Relaxed surfaces of Ta2Si (Pnma)

Miller indices refer to the conventional cell with roughly a = 6.7 Å, b = 3.5 Å, c = 8.3 Å. A slab's termination, or an adsorbate's site, needn't be the most stable one. Unless it was free, the lattice is the bulk crystal's, which may come from another functional.

A (112) slab (20 Si and 40 Ta atoms), relaxed in r2SCAN:
60
Lattice="7.5794 0 0 3.2106 10.3539 0 0 0 26.2196" pbc="T T F"
Si 4.187 1.845 7.373
Si 10.585 9.823 7.529
Ta 5.741 3.839 7.604
Ta 1.762 1.28 8.082
Ta 2.611 7.331 8.099
Si 4.897 6.081 8.23
Ta 5.201 8.598 8.197
Ta 7.46 6.489 8.393
Ta 7.985 9.627 8.414
Si 8.126 3.708 8.55
Ta 3.103 4.247 8.617
Ta 6.585 1.58 8.823
Ta 4.121 2.053 9.997
Si 5.936 10.268 9.97
Si 8.936 7.954 10.151
Ta 3.389 9.724 10.312
Ta 6.033 4.391 10.388
Ta 8.735 5.439 10.575
Ta 3.675 6.699 10.588
Ta 6.372 7.75 10.76
Ta 1.394 2.438 10.933
Si 3.505 4.235 11.205
Si 6.446 1.886 11.33
Ta 8.234 10.129 11.306
Si 4.321 8.452 12.397
Ta 2.533 0.21 12.46
Si 7.32 6.107 12.586
Ta 9.35 7.888 12.783
Ta 4.434 2.593 13.021
Ta 7.141 3.632 13.057
Ta 2.043 4.87 13.162
Ta 4.75 5.909 13.199
Ta 7.414 0.614 13.437
Si 1.865 2.394 13.634
Si 4.863 0.05 13.823
Ta 6.652 8.291 13.759
Si 2.739 6.615 14.89
Ta 4.162 8.726 14.914
Si 5.68 4.267 15.015
Ta 7.79 6.063 15.286
Ta 2.813 0.751 15.46
Ta 5.51 1.803 15.632
Ta 8.029 3.063 15.645
Ta 3.152 4.11 15.832
Ta 9.006 9.131 15.908
Si 0.249 0.547 16.068
Ta 5.064 6.448 16.223
Si 6.459 8.588 16.249
Ta 2.599 6.921 17.397
Ta 6.081 4.254 17.602
Si 8.638 4.793 17.67
Ta 1.725 2.013 17.827
Ta 4.41 9.228 17.805
Si 4.288 2.42 17.99
Ta 7.195 10.257 18.023
Ta 6.574 1.17 18.121
Ta 7.422 7.222 18.138
Ta 3.444 4.663 18.616
Si 9.389 9.032 18.691
Si 4.998 6.656 18.847

A (210) slab (20 Si and 40 Ta atoms), relaxed in r2SCAN:
60
Lattice="8.2971 0 0 0 9.6927 0 0 0 25.8249" pbc="T T F"
Si 0.98 0.424 7.392
Si 3.169 5.27 7.392
Ta 2.557 2.73 7.882
Ta 1.591 7.576 7.882
Ta 3.504 0.004 8.032
Ta 0.645 4.851 8.032
Ta 7.811 2.385 8.184
Ta 4.635 7.231 8.184
Si 5.315 1.785 8.42
Si 7.13 6.631 8.42
Ta 5.464 4.429 8.578
Ta 6.981 9.276 8.578
Si 1.142 3.062 9.977
Si 3.007 7.909 9.977
Ta 1.419 0.423 10.096
Ta 2.73 5.269 10.096
Ta 3.646 2.542 10.401
Ta 0.502 7.388 10.401
Ta 4.696 0.009 10.512
Ta 7.75 4.855 10.512
Ta 6.896 2.092 10.875
Ta 5.55 6.938 10.875
Si 5.316 4.307 11.125
Si 7.129 9.153 11.125
Si 3 0.721 12.295
Si 1.148 5.567 12.295
Ta 1.404 2.946 12.538
Ta 2.744 7.792 12.538
Ta 0.536 0.197 12.841
Ta 3.613 5.043 12.841
Ta 4.684 2.489 12.984
Ta 7.761 7.335 12.984
Ta 6.893 4.586 13.287
Ta 5.553 9.432 13.287
Si 7.149 1.965 13.53
Si 5.297 6.811 13.53
Si 2.981 3.225 14.7
Si 1.168 8.071 14.7
Ta 2.747 0.594 14.95
Ta 1.401 5.44 14.95
Ta 0.547 2.677 15.312
Ta 3.601 7.523 15.312
Ta 7.795 0.143 15.424
Ta 4.651 4.99 15.424
Ta 5.568 2.263 15.729
Ta 6.878 7.109 15.729
Si 7.155 4.47 15.848
Si 5.29 9.316 15.848
Ta 2.833 3.102 17.247
Ta 1.316 7.949 17.247
Si 1.167 0.901 17.405
Si 2.982 5.747 17.405
Ta 3.662 0.301 17.641
Ta 0.486 5.147 17.641
Ta 7.652 2.681 17.793
Ta 4.793 7.528 17.793
Ta 5.74 4.802 17.943
Ta 6.706 9.648 17.943
Si 5.128 2.261 18.433
Si 7.317 7.108 18.433

A (101) slab (8 Si and 16 Ta atoms), relaxed in r2SCAN:
24
Lattice="3.4882 0 0 0 10.6827 0 0 0 24.1914" pbc="T T F"
Si 0.872 8.433 7.364
Ta 2.616 10.324 7.835
Ta 0.872 5.479 8.236
Ta 2.616 3.198 8.303
Si 0.872 1.302 8.839
Ta 2.616 7.515 9.066
Ta 0.872 9.574 9.92
Si 2.616 5.164 10.125
Ta 0.872 3.356 10.466
Ta 2.616 0.937 10.993
Ta 0.872 6.59 11.472
Si 2.616 8.663 11.525
Si 0.872 2.02 12.667
Ta 2.616 4.093 12.719
Ta 0.872 9.745 13.199
Ta 2.616 7.327 13.726
Si 0.872 5.519 14.066
Ta 2.616 1.109 14.271
Ta 0.872 3.168 15.125
Si 2.616 9.38 15.353
Ta 0.872 7.484 15.888
Ta 2.616 5.203 15.955
Ta 0.872 0.359 16.357
Si 2.616 2.25 16.828

A (001) slab (8 Si and 16 Ta atoms), relaxed in r2SCAN:
24
Lattice="3.4882 0 0 0 6.729 0 0 0 30.1488" pbc="T T F"
Si 2.616 1.792 7.653
Ta 0.872 3.635 7.829
Ta 2.616 5.767 8.304
Ta 0.872 0.929 9.324
Si 0.872 5.083 10.029
Ta 2.616 3.106 10.279
Ta 2.616 6.443 11.568
Si 0.872 1.686 11.8
Ta 0.872 4.297 12.482
Ta 2.616 2.393 13.517
Si 2.616 5.002 14.18
Ta 0.872 0.237 14.416
Ta 0.872 3.602 15.733
Si 2.616 1.638 15.969
Ta 2.616 5.758 16.632
Ta 0.872 0.933 17.667
Si 0.872 5.05 18.349
Ta 2.616 3.079 18.581
Ta 2.616 6.47 19.869
Si 0.872 1.719 20.12
Ta 0.872 4.294 20.825
Ta 2.616 2.403 21.845
Ta 0.872 0.271 22.32
Si 2.616 5.156 22.496

A (212) slab (20 Si and 40 Ta atoms), relaxed in r2SCAN:
60
Lattice="9.6927 0 0 -4.6715 9.6072 0 0 0 25.3152" pbc="T T F"
Si -3.821 8.574 7.464
Ta 3.28 9.026 7.808
Si 5.496 0.469 8.201
Ta 4.946 6.231 8.19
Ta 2.887 0.485 8.377
Ta 0.169 1.319 8.379
Si 2.048 3.036 8.397
Ta 7.332 2.245 8.687
Ta -2.148 7.068 8.806
Ta 4.6 3.198 9.01
Si 6.821 4.678 9.205
Ta -0.254 4.348 9.579
Ta 0.601 7.736 9.597
Si 3.231 7.319 9.664
Ta 2.485 4.939 10.143
Ta -4.209 8.767 10.246
Ta 7.371 0.13 10.384
Si -1.603 8.832 10.556
Ta 4.795 1.102 10.746
Si -0.585 1.96 10.666
Ta 5.073 5.793 10.845
Ta 2.074 2.017 10.98
Ta 6.911 3.224 11.594
Si 4.289 3.479 11.57
Si 0.755 6.107 11.633
Ta -1.886 6.391 11.585
Ta -0.026 3.792 12.34
Ta 2.973 7.584 12.31
Ta 0.218 8.509 12.457
Si 5.598 7.614 12.604
Si 6.606 0.773 12.711
Ta -2.378 9.485 12.858
Ta 9.23 0.803 13.005
Ta 2.536 4.595 12.975
Ta 4.397 1.995 13.73
Si 1.755 2.279 13.682
Si -1.778 4.907 13.745
Ta 5.292 5.162 13.721
Ta 0.437 6.369 14.335
Ta 7.13 2.594 14.47
Si 3.095 6.426 14.649
Ta -2.284 7.284 14.569
Si -0.558 9.162 14.76
Ta 4.833 8.256 14.931
Ta 2.048 9.227 15.069
Ta 0.025 3.447 15.172
Ta 1.91 0.65 15.718
Si 8.972 1.067 15.651
Ta 2.765 4.038 15.736
Si 5.382 3.708 16.11
Ta -2.089 5.188 16.305
Ta 4.659 1.319 16.509
Ta 4.871 6.141 16.628
Si 0.462 5.351 16.918
Ta 2.342 7.067 16.937
Ta -0.376 7.902 16.939
Ta 7.258 2.155 17.125
Si -2.986 7.918 17.114
Ta 4.252 8.967 17.507
Si 1.66 9.419 17.852

A (311) slab (24 Si and 48 Ta atoms), relaxed in r2SCAN:
72
Lattice="9.0005 0 0 -4.0556 11.7617 0 0 0 25.8062" pbc="T T F"
Ta -0.169 11.304 7.798
Ta 4.785 2.202 7.955
Si -2.824 9.601 7.951
Si 1.952 9.637 8.034
Ta 5.654 7.065 8.188
Ta -0.461 8.555 8.164
Si 1.341 4.407 8.508
Si 6.051 4.482 8.454
Ta -0.78 5.85 8.54
Ta 6.587 0.312 8.705
Ta 2.07 7.113 8.86
Ta -0.84 3.006 9.308
Ta 2.411 2.145 9.43
Ta 3.688 4.882 9.629
Si -0.047 0.539 9.676
Ta 4.046 9.687 9.693
Ta -1.856 11.073 9.927
Si 4.47 0.559 10.02
Ta -2.17 8.353 10.341
Si 4.532 7.154 10.408
Ta 5.345 2.855 10.514
Si 0.057 7.191 10.462
Ta 0.829 9.779 10.562
Ta 6.719 5.552 10.988
Ta 0.93 4.797 11.2
Ta 6.83 0.574 11.563
Ta 2.32 7.51 11.567
Si 3.085 3.207 11.732
Ta 0.806 1.955 11.753
Si 7.584 3.176 11.795
Ta -3.536 11.006 12.119
Si -1.296 9.813 12.238
Si 3.201 9.81 12.214
Ta 3.551 0.668 12.401
Ta 3.971 5.459 12.393
Ta 5.32 8.166 12.784
Ta -0.375 7.445 13.022
Ta 5.45 3.182 13.405
Ta 0.974 10.152 13.413
Si 1.744 5.802 13.593
Si 6.241 5.798 13.568
Ta -0.519 4.605 13.688
Si 1.417 0.674 14.011
Si 5.916 0.643 14.074
Ta 8.195 1.894 14.053
Ta 2.171 3.276 14.243
Ta 2.625 8.102 14.239
Ta 4.015 10.814 14.607
Ta -1.774 10.06 14.818
Ta 4.116 5.833 15.244
Ta 3.655 0.995 15.292
Si 4.888 8.42 15.344
Si 0.413 8.457 15.398
Ta -1.885 7.259 15.465
Si 4.53 3.291 15.786
Ta 6.801 4.538 15.879
Si 0.047 3.311 16.13
Ta 0.899 5.924 16.113
Ta 1.257 10.73 16.177
Ta 6.589 1.704 16.376
Ta 0.84 0.844 16.498
Ta 2.875 8.499 16.946
Ta 2.414 3.538 17.101
Ta -3.275 9.762 17.266
Si 3.604 11.205 17.299
Si -1.106 11.129 17.352
Ta 5.406 7.057 17.643
Ta -0.709 8.547 17.618
Si 2.993 5.974 17.773
Ta 4.215 1.648 17.851
Si -1.232 6.011 17.855
Ta 5.114 4.307 18.008

A (211) slab (20 Si and 40 Ta atoms), relaxed in r2SCAN:
60
Lattice="9.0005 0 0 -2.7037 9.308 0 0 0 26.0879" pbc="T T F"
Ta 6.663 1.471 7.604
Si 1.356 5.779 8.04
Si 5.993 5.795 8.071
Ta 5.522 8.473 8.246
Si 0.017 1.759 8.431
Ta -0.817 7.092 8.367
Ta 2.179 0.456 8.525
Si 4.369 1.694 8.521
Ta 2.293 3.396 8.627
Ta -0.811 4.226 8.602
Ta 2.171 8.412 8.863
Ta 3.676 5.998 9.271
Ta 5.318 3.791 9.623
Ta 6.813 1.372 10.285
Si 4.566 8.033 10.516
Si 0.071 8.08 10.48
Ta -2.173 9.279 10.628
Ta 0.94 5.594 10.735
Ta 6.728 6.371 10.744
Ta 0.799 2.729 10.801
Si 3.126 3.918 10.99
Si 7.507 3.867 11.024
Ta 3.54 1.295 11.092
Ta 2.33 8.192 11.657
Ta 3.969 6 12.099
Ta 5.417 3.56 12.652
Si 1.42 0.997 12.769
Si 5.919 0.972 12.79
Ta 8.182 2.167 12.972
Ta -0.405 7.824 13.046
Ta 5.35 8.571 13.042
Ta -0.533 4.92 13.116
Si 1.73 6.114 13.298
Si 6.229 6.09 13.319
Ta 2.232 3.527 13.435
Ta 3.679 1.087 13.989
Ta 2.615 8.202 14.431
Ta 4.108 5.791 14.996
Si 0.142 3.22 15.064
Si 4.523 3.168 15.098
Ta 0.921 0.716 15.344
Ta 6.849 4.357 15.287
Ta 6.708 1.492 15.353
Ta -1.882 7.115 15.46
Si 4.874 8.314 15.608
Si 0.379 8.362 15.572
Ta 0.835 5.714 15.803
Ta 2.331 3.296 16.465
Ta 3.973 1.089 16.817
Ta 2.774 7.982 17.225
Ta -0.54 2.86 17.485
Ta 5.355 3.69 17.461
Si 3.28 5.393 17.567
Ta 5.469 6.63 17.563
Si -1.369 5.328 17.657
Ta 5.762 9.302 17.721
Ta -0.577 7.922 17.842
Si 1.656 1.291 18.017
Si 6.293 1.307 18.047
Ta 0.986 5.615 18.484

A (103) slab (20 Si and 40 Ta atoms), relaxed in r2SCAN:
60
Lattice="3.4882 0 0 0 21.8256 0 0 0 26.8138" pbc="T T F"
Ta 2.616 1.106 7.402
Si 2.616 7.39 7.546
Si 2.616 3.765 7.782
Ta 0.872 13.57 8.182
Ta 2.616 11.411 8.406
Ta 2.616 19.65 8.425
Ta 0.872 5.549 8.626
Ta 0.872 9.089 8.65
Ta 2.616 15.777 8.56
Si 0.872 21.559 8.643
Si 0.872 17.703 8.693
Ta 0.872 2.336 9.051
Si 2.616 13.523 10.008
Ta 2.616 7.185 10.161
Si 2.616 9.842 10.482
Ta 0.872 19.786 10.579
Ta 2.616 0.375 10.67
Ta 2.616 4.009 10.765
Ta 2.616 17.554 10.818
Ta 0.872 11.729 10.914
Ta 0.872 15.226 11.013
Si 0.872 5.862 11.422
Si 0.872 2.107 11.62
Ta 0.872 8.54 11.829
Si 2.616 19.783 12.427
Ta 2.616 13.327 12.584
Si 2.616 16.007 12.898
Ta 0.872 4.183 13.345
Ta 2.616 6.509 13.4
Ta 2.616 10.152 13.422
Ta 0.872 17.897 13.392
Ta 0.872 21.541 13.413
Ta 2.616 2.041 13.469
Si 0.872 12.043 13.916
Ta 0.872 14.722 14.23
Si 0.872 8.266 14.387
Ta 2.616 19.509 14.984
Si 2.616 4.116 15.193
Si 2.616 0.362 15.392
Ta 2.616 12.823 15.801
Ta 2.616 16.321 15.899
Ta 0.872 2.214 16.048
Ta 0.872 10.495 15.996
Ta 0.872 5.849 16.144
Ta 2.616 8.264 16.235
Si 0.872 18.208 16.332
Ta 0.872 20.865 16.653
Si 0.872 14.526 16.806
Ta 2.616 3.888 17.763
Si 2.616 10.346 18.121
Ta 2.616 0.675 18.188
Si 2.616 6.49 18.171
Ta 2.616 18.96 18.164
Ta 0.872 12.272 18.254
Ta 0.872 8.4 18.389
Ta 0.872 16.638 18.408
Ta 2.616 14.479 18.631
Si 0.872 2.458 19.032
Si 0.872 20.659 19.268
Ta 0.872 5.118 19.411

A (203) slab (20 Si and 40 Ta atoms), relaxed in r2SCAN:
60
Lattice="3.4882 0 0 0 26.132 0 0 0 25.2878" pbc="T T F"
Si 2.616 25.408 7.682
Ta 0.872 15.175 7.848
Si 2.616 3.072 8.126
Ta 2.616 17.337 8.209
Ta 0.872 23.629 8.226
Si 0.872 7.398 8.419
Ta 2.616 12.963 8.363
Ta 0.872 19.525 8.544
Ta 2.616 9.343 8.553
Ta 0.872 0.971 8.656
Si 0.872 11.18 9.229
Ta 2.616 21.613 9.441
Ta 0.872 4.47 9.623
Si 2.616 15.247 9.746
Ta 2.616 6.761 10.237
Si 2.616 18.956 10.294
Ta 2.616 25.028 10.346
Ta 0.872 13.534 10.441
Ta 2.616 2.155 10.563
Ta 0.872 8.969 10.716
Ta 0.872 16.945 10.681
Si 0.872 23.041 10.681
Si 0.872 0.541 11.402
Ta 2.616 11.212 11.409
Si 2.616 4.602 11.665
Ta 0.872 20.254 11.799
Ta 2.616 22.491 12.44
Si 2.616 8.326 12.451
Ta 2.616 14.67 12.547
Ta 0.872 2.97 12.576
Ta 0.872 6.263 12.74
Ta 2.616 17.964 12.711
Si 0.872 12.607 12.837
Ta 0.872 24.575 12.848
Ta 2.616 0.68 13.488
Si 0.872 16.332 13.623
Ta 0.872 9.722 13.879
Si 2.616 20.393 13.886
Ta 2.616 3.989 14.607
Ta 2.616 11.965 14.572
Si 2.616 24.025 14.606
Ta 0.872 18.778 14.725
Ta 2.616 7.4 14.847
Ta 0.872 22.038 14.942
Si 0.872 1.978 14.994
Ta 0.872 14.173 15.051
Si 0.872 5.687 15.542
Ta 2.616 16.464 15.665
Ta 0.872 25.453 15.847
Si 2.616 9.754 16.059
Ta 2.616 19.963 16.632
Ta 2.616 1.409 16.743
Ta 0.872 11.591 16.735
Ta 0.872 7.971 16.925
Si 2.616 13.536 16.869
Ta 0.872 3.597 17.079
Ta 2.616 23.437 17.061
Si 0.872 17.862 17.162
Ta 2.616 5.759 17.44
Si 0.872 21.658 17.605

A (102) slab (12 Si and 24 Ta atoms), relaxed in r2SCAN with the first 14 atoms held:
36
Lattice="3.4882 0 0 0 15.8101 0 0 0 25.1025" pbc="T T F"
Ta 0.872 12.79 10.59
Ta 0.872 3.842 10.981
Ta 2.616 6.141 11.364
Ta 0.872 8.296 11.469
Ta 2.616 10.595 11.851
Ta 2.616 1.646 12.243
Ta 2.616 14.165 12.472
Si 2.616 4.21 13.053
Si 0.872 12.148 13.074
Si 0.872 0.144 13.311
Si 2.616 8.017 13.29
Ta 0.872 6 13.892
Ta 0.872 2.708 14.121
Ta 0.872 9.57 14.513
Ta 2.616 0.4 7.84
Ta 0.872 14.039 7.787
Ta 0.872 2.594 7.947
Ta 2.616 4.656 8.635
Ta 2.616 11.913 8.602
Si 0.872 6.459 9.314
Ta 2.616 8.434 9.28
Si 2.616 14.37 9.649
Si 2.616 2.262 9.748
Si 0.872 10.305 9.716
Ta 0.872 0.35 10.378
Ta 2.616 11.855 14.882
Ta 0.872 14.051 15.054
Ta 2.616 0.557 15.343
Ta 2.616 4.118 15.841
Ta 2.616 7.382 15.822
Si 2.616 9.907 16.619
Si 0.872 2.102 16.663
Si 0.872 5.78 16.878
Si 2.616 13.728 16.95
Ta 0.872 11.783 17.098
Ta 0.872 8.359 17.622

A (201) slab (16 Si and 32 Ta atoms), relaxed in r2SCAN:
48
Lattice="3.4882 0 0 0 17.9065 0 0 0 26.4519" pbc="T T F"
Si 0.872 2.181 7.417
Ta 2.616 4.173 7.46
Ta 0.872 6.371 8.006
Ta 0.872 17.562 7.999
Si 0.872 9.593 8.051
Ta 0.872 13.81 8.445
Si 2.616 15.82 8.583
Ta 2.616 11.411 8.983
Ta 2.616 8.129 9.348
Ta 2.616 1.297 9.37
Ta 0.872 3.743 9.617
Si 2.616 5.56 9.737
Ta 2.616 14.149 10.584
Si 0.872 12.318 10.664
Ta 0.872 16.686 10.675
Ta 0.872 9.793 10.795
Si 0.872 1.798 11.295
Ta 0.872 6.537 11.403
Ta 2.616 3.76 11.982
Si 2.616 8.471 12.052
Ta 2.616 0.438 12.498
Ta 2.616 11.43 12.466
Si 2.616 15.805 12.661
Ta 0.872 13.951 12.768
Ta 2.616 6.484 13.684
Si 0.872 4.63 13.791
Ta 0.872 2.091 13.954
Ta 0.872 9.005 13.986
Si 0.872 11.965 14.4
Ta 0.872 16.675 14.47
Ta 2.616 13.898 15.049
Si 2.616 0.73 15.157
Ta 2.616 10.643 15.657
Ta 2.616 3.749 15.777
Si 2.616 8.117 15.788
Ta 0.872 6.286 15.868
Si 0.872 14.875 16.715
Ta 2.616 16.692 16.835
Ta 0.872 1.232 17.082
Ta 0.872 12.306 17.104
Ta 0.872 9.025 17.469
Si 0.872 4.615 17.869
Ta 2.616 6.625 18.006
Si 2.616 10.842 18.401
Ta 2.616 14.065 18.446
Ta 2.616 2.873 18.452
Si 2.616 0.347 19.035
Ta 0.872 16.262 18.992

A (012) slab (16 Si and 32 Ta atoms), relaxed in r2SCAN:
48
Lattice="6.729 0 0 0 10.8402 0 0 0 24.9091" pbc="T T F"
Si 1.815 7.326 7.607
Ta 0.791 9.646 7.606
Si 5.073 10.302 7.779
Ta 6.513 1.859 7.962
Ta 5.711 7.724 8.121
Ta 0.406 5.082 8.258
Si 1.881 0.694 8.823
Ta 2.378 3.21 8.811
Si 4.954 3.773 8.856
Ta 3.557 6.041 9.061
Ta 3.109 9.242 9.327
Ta 4.358 1.294 9.508
Ta 0.916 7.465 10.107
Ta 6.5 10.286 10.183
Si 1.671 5.032 10.468
Si 5.057 7.976 10.528
Ta 0.192 2.767 10.696
Ta 5.76 5.534 10.783
Ta 2.382 0.942 11.406
Ta 3.646 3.727 11.536
Si 1.701 9.358 11.68
Si 5.006 1.466 11.922
Ta 3.072 7.056 12.032
Ta 4.29 9.873 12.076
Ta 0.925 5.265 12.833
Ta 6.437 8.082 12.878
Si 1.642 2.832 12.987
Si 5.066 5.78 13.229
Ta 0.282 0.571 13.373
Ta 5.746 3.356 13.503
Ta 2.396 9.603 14.126
Ta 3.557 1.531 14.213
Si 1.692 7.162 14.381
Si 5.036 10.106 14.441
Ta 3.136 4.852 14.726
Ta 4.281 7.673 14.802
Ta 0.994 3.004 15.401
Ta 6.473 5.896 15.583
Ta 0.192 9.097 15.849
Si 1.589 0.525 16.054
Ta 5.743 1.087 16.098
Si 5.245 3.603 16.086
Ta 3.77 10.056 16.651
Ta 2.346 7.414 16.788
Ta 3.148 2.439 16.947
Si 1.709 4.836 17.13
Ta 4.155 5.492 17.303
Si 5.179 7.812 17.303
